Relaxed structures: P63/mcm Y5Si3(10-10) on C2/m HgCdO2(100)

2 cells of Y5Si3(10-10) on 5 of HgCdO2(100), with [0001] along [001]; the film is strained by +2.6% and +1.4% in the plane and −0.8% along its normal. The learned potential PET-MAD placed the film on the substrate, for up to three pairs of terminations. DFT then relaxed up to 6 Å on each side of the interface, with the rest of the substrate held and the rest of the film rigid, and the same atoms of each slab alone.

The interface (40 Cd, 40 Hg, 80 O, 24 Si and 40 Y atoms), relaxed in r2SCAN+rVV10:
224
Lattice="0 6.4658 0 -17.3163 0 0 0 0 50.4" pbc="T T F"
O -15.584 3.6 6.999
O -12.12 3.6 6.999
O -8.657 3.6 6.999
O -5.194 3.6 6.999
O -1.731 3.6 6.999
Hg -15.584 5.488 7.524
Hg -12.12 5.488 7.524
Hg -8.657 5.488 7.524
Hg -5.194 5.488 7.524
Hg -1.73 5.488 7.524
Cd -13.853 2.368 7.631
Cd -10.39 2.368 7.631
Cd -6.927 2.368 7.631
Cd -3.464 2.368 7.631
Cd 0 2.368 7.631
O -15.585 0.922 8.075
O -12.122 0.922 8.075
O -8.659 0.922 8.075
O -5.196 0.922 8.075
O -1.732 0.922 8.075
O -13.852 2.713 9.876
O -10.389 2.713 9.876
O -6.926 2.713 9.876
O -3.463 2.713 9.876
O 0.001 2.713 9.876
Cd -15.586 1.331 10.41
Cd -12.122 1.331 10.41
Cd -8.659 1.331 10.41
Cd -5.196 1.331 10.41
Cd -1.732 1.331 10.41
Hg -13.853 4.574 10.488
Hg -10.39 4.574 10.488
Hg -6.926 4.574 10.488
Hg -3.463 4.574 10.488
Hg 0 4.574 10.488
O -13.855 6.443 11.082
O -10.391 6.443 11.082
O -6.928 6.443 11.082
O -3.465 6.443 11.082
O -0.001 6.443 11.082
O -15.585 1.889 12.651
O -12.121 1.889 12.651
O -8.658 1.889 12.651
O -5.195 1.889 12.651
O -1.732 1.889 12.651
Cd -13.853 0.526 13.336
Cd -10.39 0.526 13.336
Cd -6.926 0.526 13.336
Cd -3.463 0.526 13.336
Cd 0 0.526 13.336
Hg -15.585 3.759 13.336
Hg -12.121 3.759 13.336
Hg -8.658 3.759 13.336
Hg -5.195 3.759 13.336
Hg -1.732 3.759 13.336
O -15.585 5.628 14.022
O -12.121 5.628 14.022
O -8.658 5.628 14.022
O -5.195 5.628 14.022
O -1.732 5.628 14.022
O -13.853 1.137 15.565
O -10.39 1.137 15.565
O -6.926 1.137 15.565
O -3.463 1.137 15.565
O 0 1.137 15.565
Hg -13.853 3.007 16.25
Hg -10.39 3.007 16.25
Hg -6.926 3.007 16.25
Hg -3.463 3.007 16.25
Hg 0 3.007 16.25
Cd -15.585 6.24 16.25
Cd -12.121 6.24 16.25
Cd -8.658 6.24 16.25
Cd -5.195 6.24 16.25
Cd -1.732 6.24 16.25
O -13.853 4.877 16.936
O -10.39 4.877 16.936
O -6.926 4.877 16.936
O -3.463 4.877 16.936
O 0 4.877 16.936
O -15.585 0.385 18.479
O -12.121 0.385 18.479
O -8.658 0.385 18.479
O -5.195 0.385 18.479
O -1.732 0.385 18.479
Hg -15.585 2.255 19.164
Hg -12.121 2.255 19.164
Hg -8.658 2.255 19.164
Hg -5.195 2.255 19.164
Hg -1.732 2.255 19.164
Cd -13.853 5.488 19.164
Cd -10.39 5.488 19.164
Cd -6.926 5.488 19.164
Cd -3.463 5.488 19.164
Cd 0 5.488 19.164
O -15.585 4.125 19.85
O -12.121 4.125 19.85
O -8.658 4.125 19.85
O -5.195 4.125 19.85
O -1.732 4.125 19.85
O -13.853 6.099 21.393
O -10.39 6.099 21.393
O -6.926 6.099 21.393
O -3.463 6.099 21.393
O 0 6.099 21.393
Hg -13.853 1.503 22.078
Hg -10.39 1.503 22.078
Hg -6.926 1.503 22.078
Hg -3.463 1.503 22.078
Hg 0 1.503 22.078
Cd -15.585 4.736 22.078
Cd -12.121 4.736 22.078
Cd -8.658 4.736 22.078
Cd -5.195 4.736 22.078
Cd -1.732 4.736 22.078
O -13.853 3.373 22.764
O -10.39 3.373 22.764
O -6.926 3.373 22.764
O -3.463 3.373 22.764
O 0 3.373 22.764
O -1.682 5.162 24.321
O -12.137 5.376 24.345
O -15.585 5.154 24.367
O -8.663 5.426 24.375
Hg -15.482 0.598 24.788
Hg -12.142 0.812 24.915
Cd -13.807 3.94 24.892
Cd -6.968 4.035 24.872
Cd -0.014 3.769 24.986
Cd -3.411 3.903 25.009
Cd -10.358 4.05 25.035
Hg -1.74 0.511 25.076
Hg -8.625 0.815 25.124
O -5.27 5.509 25.195
O -15.444 2.479 25.375
Hg -5.299 1 25.598
O -12.125 2.706 25.571
O -1.776 2.375 25.729
O -8.571 2.713 25.778
O -5.305 2.966 25.946
O -3.026 4.583 27.192
O -17.053 3.951 27.272
O -10.346 4.408 27.421
Cd -5.127 4.715 27.445
Cd -15.791 2.203 27.534
Hg -11.116 0.085 27.683
Hg -16.28 5.93 27.654
Cd -11.866 2.853 27.796
Cd -1.688 2.979 27.844
Cd -8.486 3.457 27.896
O -13.975 2.809 28.483
Hg -1.761 5.877 28.611
Hg -4.385 1.057 28.66
O -6.847 5.035 28.806
Hg -13.746 0.059 29.109
O -7.257 2.103 29.081
O -1.007 2.213 29.819
Y -7.778 0.238 29.96
O -9.956 0.6 30.083
O -4.003 3.886 30.124
O -11.884 3.737 30.166
Y -6.196 3.516 30.335
Y -17.003 0.694 30.433
Y -14.039 3.618 30.378
Y -2.649 2.494 31.135
Y -11.234 5.603 31.056
Y -10.637 2.321 31.216
Y -3.346 5.562 31.294
Si -14.048 0.914 31.735
Si -5.4 0.946 31.875
Si -8.675 4.256 31.913
Si -0.374 4.654 31.922
Si -0.983 0.432 33.116
Si -13.063 3.909 33.343
Si -9.621 0.54 33.382
Si -4.482 3.803 33.367
Y -15.5 5.628 33.643
Y -6.852 5.632 33.649
Y -15.822 2.413 33.659
Y -7.24 2.392 33.693
Y -12.389 0.889 34.242
Y -3.776 0.889 34.349
Y -10.345 4.15 34.368
Y -1.743 4.119 34.376
Si -14.765 0.778 36.14
Y -9.261 0.78 36.14
Si -6.107 0.778 36.14
Y -0.603 0.78 36.14
Si -16.639 4.028 36.138
Y -13.487 4.018 36.139
Si -7.981 4.028 36.138
Y -4.828 4.018 36.139
Y -12.427 0.785 37.908
Y -3.769 0.785 37.908
Y -10.321 4.01 37.906
Y -1.663 4.01 37.906
Y -15.7 2.399 38.54
Y -7.042 2.399 38.54
Y -15.703 5.633 38.545
Y -7.045 5.633 38.545
Si -9.655 0.821 38.974
Si -0.997 0.821 38.974
Si -13.089 3.974 38.974
Si -4.431 3.974 38.974
Si -14.023 0.775 40.641
Si -5.365 0.775 40.641
Si -8.719 4.038 40.637
Si -0.061 4.038 40.637
Y -11.381 5.63 40.798
Y -2.723 5.63 40.798
Y -11.361 2.398 41.021
Y -2.703 2.398 41.021
Y -16.774 0.779 41.589
Y -8.116 0.779 41.589
Y -14.63 3.987 41.589
Y -5.972 3.987 41.589
Si -10.348 0.697 43.191
Si -1.69 0.697 43.191
Si -12.401 4.091 43.192
Si -3.743 4.091 43.192
Y -13.161 0.51 43.411
Y -4.503 0.51 43.411
Y -9.589 4.301 43.413
Y -0.931 4.301 43.413

The strained slab of P63/mcm Y5Si3(10-10) alone (24 Si and 40 Y atoms), relaxed in r2SCAN+rVV10:
64
Lattice="0 6.4658 0 -17.3163 0 0 0 0 25.6" pbc="T T F"
Y -16.809 0.89 6.498
Y -8.15 0.89 6.497
Y -14.516 4.114 6.499
Y -5.859 4.115 6.498
Y -11.442 2.351 7.033
Y -2.785 2.351 7.039
Y -11.221 5.583 7.04
Y -2.565 5.584 7.034
Si -14.024 0.698 7.256
Si -5.365 0.696 7.257
Si -17.3 3.924 7.259
Si -8.642 3.922 7.26
Si -9.65 0.809 8.973
Si -0.992 0.805 8.973
Si -13.014 4.035 8.973
Si -4.356 4.04 8.973
Y -15.598 2.379 9.404
Y -6.936 2.38 9.405
Y -15.725 5.613 9.392
Y -7.07 5.613 9.392
Y -12.401 0.701 10.024
Y -3.743 0.697 10.025
Y -10.263 3.929 10.024
Y -1.605 3.935 10.023
Si -14.725 0.735 11.813
Y -9.22 0.736 11.813
Si -6.066 0.735 11.813
Y -0.562 0.736 11.813
Si -16.598 3.984 11.811
Y -13.446 3.974 11.812
Si -7.94 3.984 11.811
Y -4.788 3.974 11.812
Y -12.386 0.741 13.581
Y -3.728 0.741 13.581
Y -10.281 3.966 13.579
Y -1.623 3.966 13.579
Y -15.66 2.355 14.213
Y -7.002 2.355 14.213
Y -15.662 5.589 14.218
Y -7.004 5.589 14.218
Si -9.615 0.777 14.647
Si -0.957 0.777 14.647
Si -13.049 3.931 14.647
Si -4.391 3.931 14.647
Si -13.983 0.731 16.314
Si -5.325 0.731 16.314
Si -8.678 3.995 16.31
Si -0.02 3.995 16.31
Y -11.34 5.586 16.471
Y -2.682 5.586 16.471
Y -11.32 2.354 16.694
Y -2.662 2.354 16.694
Y -16.734 0.735 17.262
Y -8.076 0.735 17.262
Y -14.589 3.944 17.262
Y -5.931 3.944 17.262
Si -10.308 0.653 18.864
Si -1.65 0.653 18.864
Si -12.36 4.047 18.865
Si -3.702 4.047 18.865
Y -13.121 0.466 19.084
Y -4.463 0.466 19.084
Y -9.549 4.257 19.086
Y -0.89 4.257 19.086

The interface (40 Cd, 40 Hg, 80 O, 24 Si and 40 Y atoms), relaxed in r2SCAN+rVV10:
224
Lattice="0 6.4658 0 -17.3163 0 0 0 0 50.4" pbc="T T F"
O -15.584 3.6 7.075
O -12.12 3.6 7.075
O -8.657 3.6 7.075
O -5.194 3.6 7.075
O -1.731 3.6 7.075
Hg -15.584 5.488 7.599
Hg -12.12 5.488 7.599
Hg -8.657 5.488 7.599
Hg -5.194 5.488 7.599
Hg -1.73 5.488 7.599
Cd -13.853 2.368 7.706
Cd -10.39 2.368 7.706
Cd -6.927 2.368 7.706
Cd -3.464 2.368 7.706
Cd 0 2.368 7.706
O -15.585 0.922 8.15
O -12.122 0.922 8.15
O -8.659 0.922 8.15
O -5.196 0.922 8.15
O -1.732 0.922 8.15
O -13.852 2.713 9.951
O -10.389 2.713 9.951
O -6.926 2.713 9.951
O -3.463 2.713 9.951
O 0.001 2.713 9.951
Cd -15.586 1.331 10.485
Cd -12.122 1.331 10.485
Cd -8.659 1.331 10.485
Cd -5.196 1.331 10.485
Cd -1.732 1.331 10.485
Hg -13.853 4.574 10.563
Hg -10.39 4.574 10.563
Hg -6.926 4.574 10.563
Hg -3.463 4.574 10.563
Hg 0 4.574 10.563
O -13.855 6.443 11.157
O -10.391 6.443 11.157
O -6.928 6.443 11.157
O -3.465 6.443 11.157
O -0.001 6.443 11.157
O -15.585 1.889 12.726
O -12.121 1.889 12.726
O -8.658 1.889 12.726
O -5.195 1.889 12.726
O -1.732 1.889 12.726
Cd -13.853 0.526 13.412
Cd -10.39 0.526 13.412
Cd -6.926 0.526 13.412
Cd -3.463 0.526 13.412
Cd 0 0.526 13.412
Hg -15.585 3.759 13.412
Hg -12.121 3.759 13.412
Hg -8.658 3.759 13.412
Hg -5.195 3.759 13.412
Hg -1.732 3.759 13.412
O -15.585 5.628 14.097
O -12.121 5.628 14.097
O -8.658 5.628 14.097
O -5.195 5.628 14.097
O -1.732 5.628 14.097
O -13.853 1.137 15.64
O -10.39 1.137 15.64
O -6.926 1.137 15.64
O -3.463 1.137 15.64
O 0 1.137 15.64
Hg -13.853 3.007 16.326
Hg -10.39 3.007 16.326
Hg -6.926 3.007 16.326
Hg -3.463 3.007 16.326
Hg 0 3.007 16.326
Cd -15.585 6.24 16.326
Cd -12.121 6.24 16.326
Cd -8.658 6.24 16.326
Cd -5.195 6.24 16.326
Cd -1.732 6.24 16.326
O -13.853 4.877 17.011
O -10.39 4.877 17.011
O -6.926 4.877 17.011
O -3.463 4.877 17.011
O 0 4.877 17.011
O -15.585 0.385 18.554
O -12.121 0.385 18.554
O -8.658 0.385 18.554
O -5.195 0.385 18.554
O -1.732 0.385 18.554
Hg -15.585 2.255 19.239
Hg -12.121 2.255 19.239
Hg -8.658 2.255 19.239
Hg -5.195 2.255 19.239
Hg -1.732 2.255 19.239
Cd -13.853 5.488 19.239
Cd -10.39 5.488 19.239
Cd -6.926 5.488 19.239
Cd -3.463 5.488 19.239
Cd 0 5.488 19.239
O -15.585 4.125 19.925
O -12.121 4.125 19.925
O -8.658 4.125 19.925
O -5.195 4.125 19.925
O -1.732 4.125 19.925
O -13.853 6.099 21.468
O -10.39 6.099 21.468
O -6.926 6.099 21.468
O -3.463 6.099 21.468
O 0 6.099 21.468
Hg -13.853 1.503 22.153
Hg -10.39 1.503 22.153
Hg -6.926 1.503 22.153
Hg -3.463 1.503 22.153
Hg 0 1.503 22.153
Cd -15.585 4.736 22.153
Cd -12.121 4.736 22.153
Cd -8.658 4.736 22.153
Cd -5.195 4.736 22.153
Cd -1.732 4.736 22.153
O -13.853 3.373 22.839
O -10.39 3.373 22.839
O -6.926 3.373 22.839
O -3.463 3.373 22.839
O 0 3.373 22.839
O -8.642 5.299 24.342
O -5.146 5.167 24.417
O -1.721 5.226 24.43
O -15.639 5.363 24.396
O -12.135 5.492 24.427
Hg -8.693 0.689 24.986
Hg -1.667 0.653 24.972
Cd -6.954 3.921 25.042
Cd -17.261 3.951 25.009
Cd -10.423 4.043 25.031
Cd -13.847 4.078 25.037
Hg -5.195 0.54 25.1
Hg -15.593 0.728 25.148
Cd -3.459 3.835 25.092
Hg -12.156 0.86 25.221
O -1.608 2.56 25.529
O -8.738 2.578 25.556
O -5.25 2.418 25.679
O -15.559 2.617 25.789
O -12.186 2.735 25.905
O -10.205 4.715 27.237
O -14.08 4.889 27.205
O -6.966 4.371 27.264
O -3.358 3.99 27.406
Cd -1.541 2.92 27.726
Cd -8.766 3.103 27.709
Cd -5.283 3.068 27.763
Cd -12.147 4.152 27.789
Hg -0.651 0.246 27.882
Cd -15.354 3.118 27.884
O -17.221 4.441 27.98
Hg -9.561 0.252 28.112
Hg -3.71 5.96 28.493
Hg -6.613 6.059 28.718
Hg -14.911 6.33 28.684
O -12.908 3.018 29.616
O -7.009 3.083 29.733
O -4.446 2.289 30.076
O -0.977 2.829 30.066
O -9.629 3.156 30.129
Y -17.053 4.595 30.114
Si -14.399 3.101 30.435
Si -2.091 6.142 30.646
Si -10.885 6.302 30.598
Y -8.34 1.482 30.686
Y -16.865 1.405 30.805
Si -5.735 3.059 30.796
Y -8.338 4.653 30.913
Y -4.911 0.197 31.25
Y -11.461 3.058 31.196
Y -2.713 3.116 31.245
Y -13.628 6.303 31.462
Y -14.815 3.144 33.234
Y -1.641 6.244 33.322
Si -15.912 6.289 33.323
Y -10.369 6.383 33.307
Si -7.238 6.361 33.304
Si -9.155 3.053 33.402
Y -6.157 3.141 33.445
Si -0.483 3.081 33.366
Y -2.814 3.042 35.049
Y -11.52 3.09 35.046
Y -13.612 6.339 35.105
Y -4.962 6.354 35.088
Y -16.872 1.47 35.726
Y -8.213 1.47 35.726
Y -16.874 4.704 35.731
Y -8.216 4.704 35.731
Si -14.237 3.086 36.186
Si -5.579 3.086 36.186
Si -10.848 6.325 36.188
Si -2.19 6.325 36.188
Si -9.91 3.082 37.709
Si -1.251 3.082 37.709
Si -15.176 6.324 37.711
Si -6.518 6.324 37.711
Y -12.546 1.47 38.17
Y -3.888 1.47 38.17
Y -12.544 4.703 38.166
Y -3.885 4.703 38.166
Y -15.832 3.083 38.798
Y -7.174 3.083 38.798
Y -9.259 6.317 38.8
Y -0.601 6.317 38.8
Y -10.325 3.082 40.54
Y -1.667 3.082 40.54
Y -14.768 6.315 40.544
Y -6.11 6.315 40.544
Si -13.547 3.09 40.576
Si -4.889 3.09 40.576
Si -11.544 6.319 40.573
Si -2.886 6.319 40.573
Y -15.887 3.073 42.495
Y -7.229 3.073 42.495
Y -9.207 6.31 42.49
Y -0.549 6.31 42.49
Y -12.543 1.47 42.876
Y -3.885 1.47 42.876
Y -12.546 4.707 42.881
Y -3.888 4.707 42.881
Si -10.095 3.086 43.326
Si -1.437 3.086 43.326
Si -14.996 6.332 43.33
Si -6.338 6.332 43.33

The strained slab of P63/mcm Y5Si3(10-10) alone (24 Si and 40 Y atoms), relaxed in r2SCAN+rVV10:
64
Lattice="0 6.4658 0 -17.3163 0 0 0 0 25.92" pbc="T T F"
Si -14.488 2.856 6.57
Si -5.829 2.856 6.57
Si -10.661 6.092 6.57
Si -2.002 6.09 6.571
Y -16.999 1.425 7.061
Y -8.341 1.425 7.065
Y -16.807 4.658 7.058
Y -8.15 4.658 7.054
Y -13.561 0.047 7.406
Y -4.902 0.048 7.406
Y -11.588 3.279 7.403
Y -2.931 3.28 7.403
Y -14.656 3.078 9.351
Si -9.225 3.094 9.351
Y -5.999 3.08 9.351
Si -0.568 3.093 9.351
Si -15.923 6.322 9.352
Y -10.493 6.307 9.352
Si -7.265 6.32 9.352
Y -1.835 6.309 9.352
Y -11.513 3.05 11.095
Y -2.855 3.051 11.095
Y -13.635 6.286 11.096
Y -4.977 6.287 11.096
Y -16.902 1.457 11.74
Y -8.244 1.457 11.74
Y -16.905 4.691 11.745
Y -8.247 4.691 11.745
Si -14.268 3.073 12.199
Si -5.61 3.073 12.199
Si -10.878 6.312 12.202
Si -2.22 6.312 12.202
Si -9.94 3.068 13.723
Si -1.282 3.068 13.723
Si -15.207 6.311 13.725
Si -6.549 6.311 13.725
Y -12.577 1.456 14.184
Y -3.918 1.456 14.184
Y -12.574 4.69 14.179
Y -3.916 4.69 14.179
Y -15.863 3.07 14.811
Y -7.204 3.07 14.811
Y -9.29 6.304 14.813
Y -0.632 6.304 14.813
Si -13.578 3.076 16.59
Y -10.355 3.068 16.554
Si -4.92 3.076 16.59
Y -1.697 3.068 16.554
Y -14.799 6.301 16.557
Si -11.575 6.306 16.587
Y -6.141 6.301 16.557
Si -2.917 6.306 16.587
Y -15.918 3.059 18.508
Y -7.26 3.059 18.508
Y -9.238 6.297 18.504
Y -0.58 6.297 18.504
Y -12.574 1.457 18.889
Y -3.916 1.457 18.889
Y -12.576 4.693 18.894
Y -3.918 4.693 18.894
Si -10.126 3.072 19.339
Si -1.467 3.072 19.339
Si -15.027 6.319 19.344
Si -6.369 6.319 19.344
